Relaxed structures: amorphous Mo50Si32Ta18

A learned potential made each cell by melting and quenching, and DFT then relaxed it at 0 K.

A cell of the glass, with its volume free (Mo50Si32Ta18), relaxed in r2SCAN:
100
Lattice="11.5434 0 0 0 11.5434 0 0 0 11.5434" pbc="T T T"
Ta 10.892 4.813 0.026
Ta 8.862 0.299 0.246
Mo 11.263 8.114 0.167
Mo 4.255 11.162 0.17
Si 9.226 2.768 0.289
Ta 5.851 3.88 0.348
Si 6.317 1.171 0.352
Mo 6.522 8.838 0.435
Mo 3.288 2.102 0.514
Ta 0.135 1.843 0.696
Si 2.134 7.261 0.787
Si 8.994 9.406 0.883
Mo 1.993 4.545 1.012
Mo 8.882 6.962 1.046
Si 1.852 11.407 0.967
Mo 11.037 10.654 1.519
Ta 4.071 8.943 1.749
Mo 8.784 4.587 1.943
Ta 6.113 6.433 1.921
Mo 0.301 6.362 2.1
Mo 6.498 10.868 2.172
Mo 5.059 1.76 2.447
Si 2.016 2.428 2.543
Mo 1.381 9.074 2.454
Mo 8.995 1.943 2.634
Mo 4.064 4.176 2.652
Si 10.348 8.439 2.687
Si 7.75 8.585 2.832
Mo 11.196 3.542 2.867
Mo 3.26 6.667 2.996
Mo 3.371 11.379 3.014
Mo 6.782 3.886 3.341
Ta 9.11 10.892 3.258
Ta 0.513 0.533 3.519
Si 1.661 4.73 3.654
Si 7.048 1.111 3.895
Mo 5.574 8.411 4.048
Mo 7.702 6.315 4.101
Mo 10.364 6.318 4.105
Si 5.234 5.813 4.312
Si 3.152 9.057 4.345
Si 9.156 4.029 4.513
Mo 11.494 9.468 4.709
Si 4.946 3.049 4.81
Mo 1.419 7.077 4.767
Si 6.976 10.32 4.756
Mo 10.376 1.921 4.981
Ta 2.395 2.279 5.05
Ta 4.92 0.347 5.186
Si 2.232 11.129 5.216
Mo 8.851 8.686 5.299
Mo 3.233 4.891 5.64
Mo 0.179 4.594 5.726
Si 9.779 11.125 5.711
Mo 7.312 2.55 5.848
Mo 4.065 7.373 6.135
Mo 8.966 5.883 6.346
Si 11.069 7.396 6.431
Si 6.705 7.638 6.38
Ta 6.238 4.864 6.467
Mo 1.774 9.004 6.591
Ta 0.447 0.526 6.927
Mo 5.01 9.843 7.049
Mo 4.579 2.752 7.247
Si 10.851 2.829 7.253
Si 1.713 6.265 7.333
Mo 3.172 0.599 7.393
Mo 8.867 1.183 7.379
Ta 7.724 10.08 7.369
Si 6.221 0.775 7.59
Mo 10.57 9.854 7.661
Si 9.153 7.835 7.819
Ta 1.922 3.51 7.888
Si 8.566 3.696 7.949
Mo 4.187 5.648 8.239
Ta 10.967 5.138 8.446
Mo 7.509 6.079 8.532
Si 1.429 10.31 8.629
Mo 3.098 8.129 8.734
Mo 5.868 8.025 8.929
Mo 0.18 7.932 8.995
Si 6.057 3.937 9.12
Si 3.83 10.64 9.25
Si 9.169 11.327 9.316
Ta 4.854 1.598 9.736
Mo 10.536 2.246 9.665
Mo 1.995 0.884 9.893
Mo 7.682 1.943 9.864
Ta 6.453 10.743 9.858
Ta 1.795 5.967 10.035
Mo 8.684 8.893 9.998
Mo 3.658 3.909 10.058
Si 9.737 6.685 10.151
Si 1.181 3.358 10.373
Mo 8.343 4.486 10.373
Mo 11.31 10.794 10.42
Si 4.456 8.878 10.728
Si 6.847 6.511 10.918
Mo 2.015 9.403 10.942
Mo 4.317 6.436 11.49

A cell of the glass, with its volume free (Mo50Si32Ta18), relaxed in r2SCAN:
100
Lattice="11.5569 0 0 0 11.5569 0 0 0 11.5569" pbc="T T T"
Si 9.166 3.888 0.236
Mo 7.683 0.213 0.326
Mo 10.51 7.668 0.641
Mo 2.733 11.046 0.637
Ta 10.205 1.522 0.802
Mo 11.49 4.613 0.808
Si 0.952 9.139 0.935
Si 10.188 10.342 0.888
Mo 3.996 6.492 1.003
Mo 4.964 1.372 1.118
Si 2.388 4.549 1.154
Si 5.299 10.264 1.2
Ta 7.953 9.122 1.462
Mo 7.433 2.622 1.595
Mo 2.17 2.07 1.751
Mo 8.745 5.735 1.788
Mo 1.622 6.904 1.826
Si 6.239 6.086 1.991
Si 2.916 9.142 2.381
Mo 0.603 11.117 2.424
Mo 4.45 4.293 2.726
Si 11.023 6.141 2.754
Mo 9.282 0.244 2.943
Mo 9.709 3.506 2.902
Mo 5.475 8.467 2.916
Mo 3.727 0.057 3.046
Si 11.538 1.882 2.992
Mo 6.654 11.525 2.96
Si 5.669 2.269 3.467
Mo 10.219 8.447 3.482
Ta 1.104 4.185 3.554
Mo 3.315 7.053 3.72
Mo 7.21 4.355 3.831
Ta 7.652 7.188 3.824
Si 8.109 9.737 3.994
Si 3.213 2.594 4.111
Si 0.648 9.648 4.402
Mo 7.91 1.818 4.644
Si 5.404 5.959 4.586
Si 5.458 10.284 4.648
Ta 1.382 0.673 4.79
Mo 9.741 5.512 4.757
Ta 0.888 7.012 4.879
Mo 3.098 9.675 4.861
Mo 10.829 2.426 5.39
Mo 10.215 10.938 5.36
Mo 4.654 0.932 5.455
Ta 2.992 5.101 5.481
Ta 5.322 3.58 5.866
Mo 5.727 8.215 5.922
Si 0.305 4.732 5.994
Mo 8.47 8.296 6.029
Mo 7.414 11.043 5.984
Si 10.827 8.464 6.087
Mo 2.043 2.791 6.417
Mo 7.321 5.819 6.36
Si 3.069 7.702 6.375
Mo 8.402 3.61 6.578
Si 2.67 0.4 6.993
Si 6.676 1.743 6.981
Ta 1.283 9.714 7.027
Mo 10.127 6.226 7.243
Ta 9.194 1.195 7.327
Mo 4.849 6.198 7.326
Ta 4.792 10.519 7.261
Si 7.068 9.425 7.796
Ta 0.239 0.612 8.012
Mo 10.93 3.588 7.954
Si 3.629 4.139 8.018
Mo 1.646 5.786 7.962
Ta 9.656 9.891 8.016
Ta 4.536 1.694 8.422
Si 0.065 7.73 8.525
Si 8.443 4.922 8.635
Mo 6.1 4.048 8.707
Mo 7.245 0.232 8.883
Mo 7.549 7.246 8.865
Si 2.494 8.152 8.893
Mo 1.961 2.419 8.997
Mo 5.012 8.6 9.043
Ta 2.684 10.866 9.287
Mo 8.58 2.692 9.735
Ta 4.168 6.103 9.899
Mo 9.874 0.017 10.079
Ta 10.394 5.685 10.098
Si 9.738 8.406 10.054
Mo 0.41 9.659 10.092
Si 7.592 9.682 10.236
Mo 11.142 2.776 10.276
Si 1.613 4.503 10.311
Ta 5.181 11.06 10.381
Si 6.245 2.089 10.553
Si 0.848 0.657 10.773
Si 3.321 1.39 10.771
Mo 1.231 6.946 10.767
Mo 4.204 3.686 11.193
Mo 6.535 4.897 11.188
Si 8.172 6.996 11.301
Mo 3.231 8.671 11.269
Mo 5.923 7.996 11.36

A cell of the glass, with its volume free (Mo50Si32Ta18), relaxed in r2SCAN:
100
Lattice="11.5434 0 0 0 11.5434 0 0 0 11.5434" pbc="T T T"
Mo 10.111 7.397 0.094
Si 8.018 8.906 0.412
Mo 8.745 2.76 0.468
Ta 7.599 6.127 0.5
Si 0.755 8.857 0.6
Mo 4.175 0.425 0.703
Mo 10.954 0.862 0.748
Si 6.305 1.91 0.771
Mo 5.572 7.773 0.79
Si 0.205 5.674 1.01
Mo 7.994 11.458 1.007
Si 5.846 10.263 1.156
Mo 2.005 1.639 1.273
Mo 2.42 4.383 1.383
Si 4.93 5.25 1.5
Ta 2.561 7.059 1.452
Mo 11.493 3.188 2.034
Ta 10.056 9.933 1.995
Mo 1.694 10.46 2.207
Ta 9.506 4.899 2.337
Mo 6.92 3.711 2.397
Ta 4.394 2.757 2.455
Si 8.942 7.532 2.479
Mo 11.451 7.713 2.711
Mo 4.079 9.724 2.782
Si 4.614 7.379 3.044
Mo 7.014 9.105 2.967
Ta 9.149 1.891 3.146
Mo 6.839 6.21 3.112
Mo 5.971 0.584 3.196
Si 0.148 0.865 3.16
Si 3.269 0.556 3.38
Ta 0.855 5.404 3.513
Si 8.3 11.139 3.584
Mo 2.087 2.865 3.868
Mo 3.729 5.279 3.942
Si 0.512 9.744 4.349
Mo 2.33 7.718 4.372
Mo 9.601 9.073 4.577
Si 5.833 2.933 4.705
Mo 9.595 6.098 4.669
Mo 11.13 2.996 4.765
Mo 8.123 3.97 4.777
Si 4.908 10.711 4.944
Si 7.605 7.649 5.038
Si 0.051 7.399 5.189
Mo 10.175 0.015 5.298
Mo 1.22 0.4 5.345
Mo 5.148 8.269 5.306
Mo 5.94 5.524 5.617
Mo 7.214 10.196 5.608
Mo 4.036 1.387 5.731
Mo 2.715 9.841 6.021
Mo 1.359 5.172 6.147
Si 9.098 2.141 6.172
Mo 3.971 3.983 6.23
Mo 6.727 1.097 6.302
Si 1.858 2.637 6.343
Si 3.58 6.565 6.318
Si 8.024 5.752 6.813
Ta 10.252 4.438 6.926
Si 9.288 9.703 7.002
Mo 10.033 7.354 7.077
Si 11.333 1.598 7.154
Ta 1.337 7.729 7.359
Ta 6.901 8.089 7.531
Mo 4.82 10.662 7.504
Mo 7.415 3.417 7.645
Mo 2.214 0.677 7.998
Mo 9.312 0.408 8.133
Mo 0.094 10.207 8.135
Si 7.179 10.719 8.083
Ta 5.656 5.401 8.279
Ta 4.406 2.492 8.425
Mo 2.808 5.447 8.473
Ta 4.217 7.946 8.495
Mo 1.158 3.312 8.619
Si 2.547 9.821 8.655
Mo 11.479 5.598 9.088
Ta 9.595 2.974 9.213
Mo 8.568 6.027 9.192
Si 10.865 7.972 9.264
Mo 8.603 9.023 9.372
Si 11.524 0.98 9.592
Si 4.117 0.035 9.74
Ta 6.644 1.199 9.747
Si 6.435 7.311 9.973
Mo 1.708 7.85 10.079
Mo 6.131 9.904 10.229
Si 2.458 1.876 10.288
Ta 6.9 3.933 10.426
Si 9.08 0.753 10.535
Si 1.838 5.328 10.732
Ta 10.554 10.191 10.706
Mo 4.233 6.102 10.755
Mo 1.653 10.99 10.757
Mo 0.279 3.239 11.04
Mo 4.331 3.31 11.076
Si 9.766 4.876 11.07
Ta 3.581 9.319 11.384

A cell of the glass, with its volume free (Mo50Si32Ta18), relaxed in r2SCAN:
100
Lattice="11.5487 0 0 0 11.5487 0 0 0 11.5487" pbc="T T T"
Mo 10.903 6.176 0.11
Mo 4.724 7.168 0.136
Mo 11.256 9.092 0.199
Si 0.492 3.955 0.41
Ta 7.475 5.819 0.487
Mo 10.697 1.676 0.654
Ta 2.428 9.84 0.697
Si 5.004 9.793 0.677
Mo 5.526 1.366 0.958
Mo 9.357 10.818 1.112
Si 3.088 0.825 1.392
Ta 2.566 5.345 1.423
Mo 9.079 7.553 1.578
Si 1.012 7.562 1.746
Ta 9.639 4.006 1.777
Si 6.905 10.475 1.808
Si 0.276 11.155 1.934
Mo 6.825 3.521 2.225
Si 5.336 5.603 2.202
Ta 8.01 1.159 2.343
Mo 1.201 2.425 2.251
Mo 3.542 7.866 2.3
Mo 6.211 7.942 2.537
Mo 4.024 3.391 2.587
Si 10.782 6.203 2.783
Mo 4.487 10.725 2.92
Mo 10.704 8.932 3.028
Mo 1.852 9.54 3.322
Mo 10.375 1.499 3.382
Mo 8.126 5.722 3.368
Si 5.512 1.769 3.776
Si 1.926 4.378 3.828
Si 8.258 8.555 3.809
Mo 2.949 1.195 3.896
Si 8.594 3.211 4.131
Si 6.729 10.876 4.176
Mo 10.845 4.334 4.336
Ta 3.902 5.959 4.337
Ta 1.226 6.906 4.353
Mo 0.505 11.488 4.449
Mo 6.097 4.175 4.696
Si 0.855 2.5 4.873
Ta 9.504 10.614 4.909
Ta 4.943 8.95 4.966
Si 6.792 6.842 5.13
Mo 9.673 7.113 5.346
Si 2.778 10.578 5.304
Si 0.079 9.019 5.397
Mo 4.897 0.294 5.708
Ta 7.556 1.305 5.682
Mo 3.48 3.242 5.668
Mo 10.201 1.779 6.159
Si 3.177 7.714 6.233
Mo 7.354 9.531 6.202
Ta 8.241 4.489 6.349
Si 11.512 5.594 6.314
Mo 1.924 1.11 6.574
Si 2.426 5.426 6.742
Mo 5.103 5.821 6.777
Mo 5.8 2.941 7.089
Mo 0.138 10.757 7.177
Mo 0.781 3.494 7.301
Mo 0.986 7.695 7.337
Si 9.016 11.281 7.4
Mo 7.795 7.033 7.513
Si 5.455 8.362 7.534
Ta 9.891 8.765 7.546
Mo 3.338 9.978 7.637
Si 4.031 1.132 7.867
Si 9.931 3.485 8.006
Ta 6.193 11.354 8.078
Mo 10.254 5.893 8.336
Mo 8.14 1.845 8.475
Ta 3.097 3.397 8.584
Mo 3.437 6.924 8.67
Mo 10.887 1.162 8.789
Si 1.784 0.329 8.863
Si 5.228 4.705 8.945
Si 7.437 9.23 8.969
Mo 7.639 4.462 9.176
Mo 1.559 9.511 9.536
Mo 6.253 6.881 9.571
Si 11.428 7.698 9.612
Ta 5.613 2.216 9.737
Mo 1.055 5.243 9.734
Si 0.857 2.716 9.87
Mo 4.782 9.221 9.857
Ta 9.87 10.263 9.889
Ta 8.942 7.389 10.094
Ta 3.855 0.137 10.375
Mo 9.884 3.68 10.49
Si 3.38 5.293 10.517
Si 8.977 1.039 10.683
Mo 6.816 11.37 10.777
Mo 2.076 7.451 11.003
Mo 1.176 0.509 11.288
Mo 2.981 2.853 11.388
Si 7.628 3.044 11.474
Mo 5.324 4.25 11.537
Mo 7.23 8.776 11.547

A cell of the glass, with its volume free (Mo50Si32Ta18), relaxed in r2SCAN:
100
Lattice="11.5518 0 0 0 11.5518 0 0 0 11.5518" pbc="T T T"
Si 2.667 6.025 0.276
Si 7.327 4.782 0.363
Mo 0.798 1.653 0.641
Mo 4.786 10.35 0.634
Si 11.077 10.986 0.655
Mo 4.998 5.635 0.904
Mo 0.563 4.67 1.1
Si 5.609 8 1.128
Mo 7.871 2.365 1.159
Si 5.392 3.145 1.36
Si 6.296 0.435 1.642
Mo 9.214 4.61 1.839
Mo 7.62 6.84 1.8
Si 10.393 6.869 1.817
Mo 3.171 8.104 1.771
Mo 9.577 9.231 1.874
Si 7.038 9.619 1.908
Si 2.734 10.714 1.976
Mo 3.825 1.328 2.054
Si 10.671 2.729 2.191
Si 1.167 6.793 2.354
Ta 0.653 9.361 2.643
Mo 2.978 5.032 2.732
Mo 10.828 0.431 3.053
Ta 1.604 2.597 3.1
Mo 6.364 4.663 3.21
Ta 8.19 11.46 3.337
Mo 4.962 7.318 3.516
Mo 6.06 1.864 3.62
Mo 11.321 4.99 3.584
Ta 5.452 10.597 3.933
Mo 7.76 8.343 3.961
Si 3.048 9.298 3.981
Ta 8.665 2.848 4.073
Si 8.736 5.749 4.192
Mo 10.795 7.537 4.248
Si 9.919 9.793 4.335
Mo 3.026 0.309 4.396
Mo 3.924 3.026 4.459
Mo 2.051 7.029 4.641
Si 4.273 5.369 4.812
Si 0.749 0.937 5.047
Si 1.771 4.494 5.027
Mo 0.798 10.043 5.294
Ta 10.996 3.07 5.521
Mo 9.785 0.396 5.574
Si 6.29 3.386 5.607
Si 5.822 8.415 5.593
Mo 6.539 5.959 5.741
Mo 7.326 0.993 5.953
Mo 7.834 9.987 6.214
Mo 4.665 1.202 6.268
Mo 10.843 5.93 6.27
Mo 8.561 7.398 6.361
Mo 3.354 9.436 6.474
Mo 2.008 2.587 6.616
Mo 8.46 4.364 6.653
Mo 3.838 6.836 6.715
Si 1.156 7.946 6.746
Si 5.516 10.494 6.792
Ta 10.408 9.209 6.955
Si 2.391 0.153 7.095
Mo 4.371 4.083 7.182
Mo 1.724 5.428 7.381
Mo 11.408 0.771 7.479
Si 9.245 2.128 7.596
Mo 6.638 2.486 8.072
Si 6.398 5.34 8.226
Ta 5.713 8.077 8.171
Ta 11.138 3.941 8.32
Si 9.098 6.024 8.399
Si 9.248 11.046 8.385
Ta 0.952 10.106 8.587
Mo 11.287 7.199 8.701
Mo 6.719 11.361 8.687
Mo 4.043 1.735 8.807
Si 2.453 3.632 8.95
Ta 8.335 8.609 8.938
Ta 2.51 7.838 8.953
Ta 3.939 10.581 9.12
Mo 1.558 1.31 9.389
Mo 3.963 5.702 9.506
Mo 8.508 3.949 9.658
Mo 1.091 5.314 10.11
Ta 10.476 1.108 10.153
Si 7.856 1.635 10.17
Ta 5.657 3.759 10.266
Mo 10.378 9.401 10.298
Si 6.218 9.509 10.318
Mo 6.666 6.698 10.354
Mo 4.162 8.079 10.807
Mo 5.543 1.17 10.947
Si 10.805 3.548 10.941
Ta 9.783 6.143 10.914
Si 3.11 0.74 11.21
Mo 1.804 10.209 11.213
Ta 8.202 10.957 11.399
Mo 3.139 3.327 11.511
Ta 0.666 7.785 11.49
Si 8.332 8.326 11.458

A cell of the glass, with its volume free (Mo50Si32Ta18), relaxed in r2SCAN:
100
Lattice="11.5418 0 0 0 11.5418 0 0 0 11.5418" pbc="T T T"
Si 7.63 0.487 0.185
Mo 6.645 2.994 0.197
Mo 1.562 6.474 0.319
Mo 5.082 0.508 0.638
Mo 6.239 7.562 0.559
Ta 0.621 1.804 0.847
Mo 9.136 6.857 0.771
Mo 9.249 2.341 0.944
Ta 4.305 5.283 0.871
Si 3.705 7.748 0.943
Mo 0.504 10.516 1.045
Si 9.55 9.472 1.241
Ta 10.83 4.515 1.278
Si 0.016 8.076 1.342
Mo 6.349 10.153 1.819
Mo 2.899 1.061 2.038
Si 4.858 2.83 2.061
Mo 2.132 4.132 2.097
Si 10.138 0.364 2.156
Ta 6.973 4.751 2.232
Ta 3.646 9.887 2.309
Ta 7.318 1.489 2.559
Ta 7.889 8.091 3.018
Mo 5.254 7.421 3.084
Si 9.254 5.674 3.152
Mo 2.661 6.859 3.175
Mo 0.815 0.222 3.302
Mo 0.078 6.576 3.277
Si 4.504 4.928 3.435
Si 1.392 9.131 3.53
Mo 10.472 9.407 3.546
Mo 5.003 0.602 3.574
Mo 0.015 3.104 3.571
Si 8.093 10.647 3.594
Mo 8.897 3.281 3.928
Ta 2.952 2.74 4.151
Mo 6.027 3.131 4.393
Ta 9.847 0.757 4.743
Si 1.518 5.035 4.693
Mo 5.93 9.553 4.757
Mo 2.928 11.23 4.804
Ta 7.174 5.697 4.925
Si 9.529 7.419 5.04
Mo 3.215 8.664 5.247
Mo 7.016 0.632 5.316
Si 0.877 1.454 5.372
Mo 10.469 5.222 5.492
Si 5.252 7.248 5.716
Mo 3.902 5.048 5.86
Mo 0.638 7.859 5.869
Mo 0.653 10.55 5.852
Si 10.628 2.883 5.975
Ta 9.338 9.813 5.98
Mo 4.287 1.842 6.069
Mo 8.258 3.054 6.487
Si 4.69 10.995 6.523
Mo 1.476 3.409 6.733
Si 5.886 3.767 6.782
Mo 7.431 7.824 6.943
Si 6.955 10.291 7.067
Si 8.67 0.565 7.226
Si 2.181 0.783 7.336
Si 8.07 5.474 7.308
Si 3.036 7.01 7.371
Si 0.512 5.657 7.493
Mo 6.3 1.289 7.73
Mo 10.048 7.19 7.677
Mo 4.952 8.866 7.687
Ta 11.038 1.146 7.835
Si 11.226 9.343 7.835
Ta 2.453 9.616 7.813
Mo 5.448 5.993 8.02
Ta 3.843 2.983 8.315
Ta 9.978 4.138 8.297
Mo 8.925 9.953 8.798
Mo 1.157 7.586 9.004
Mo 6.994 3.948 9.053
Mo 2.312 5.021 9.106
Mo 3.992 0.132 9.169
Si 6.472 10.923 9.428
Mo 1.589 2.007 9.509
Si 6.31 8.069 9.525
Mo 0.717 10.837 9.502
Mo 8.464 1.798 9.574
Ta 8.386 6.657 9.659
Si 5.593 1.888 9.949
Mo 3.898 7.11 9.951
Si 4.722 4.614 10.058
Mo 11.102 5.686 10.177
Mo 10.927 2.783 10.302
Ta 10.621 8.534 10.456
Mo 4.664 9.648 10.77
Si 8.935 4.319 10.896
Ta 10.093 11.49 10.931
Mo 2.045 8.995 11.081
Mo 7.767 9.509 11.13
Si 1.385 4.059 11.236
Si 6.772 5.411 11.204
Si 2.556 0.047 11.278
Mo 3.498 2.625 11.28
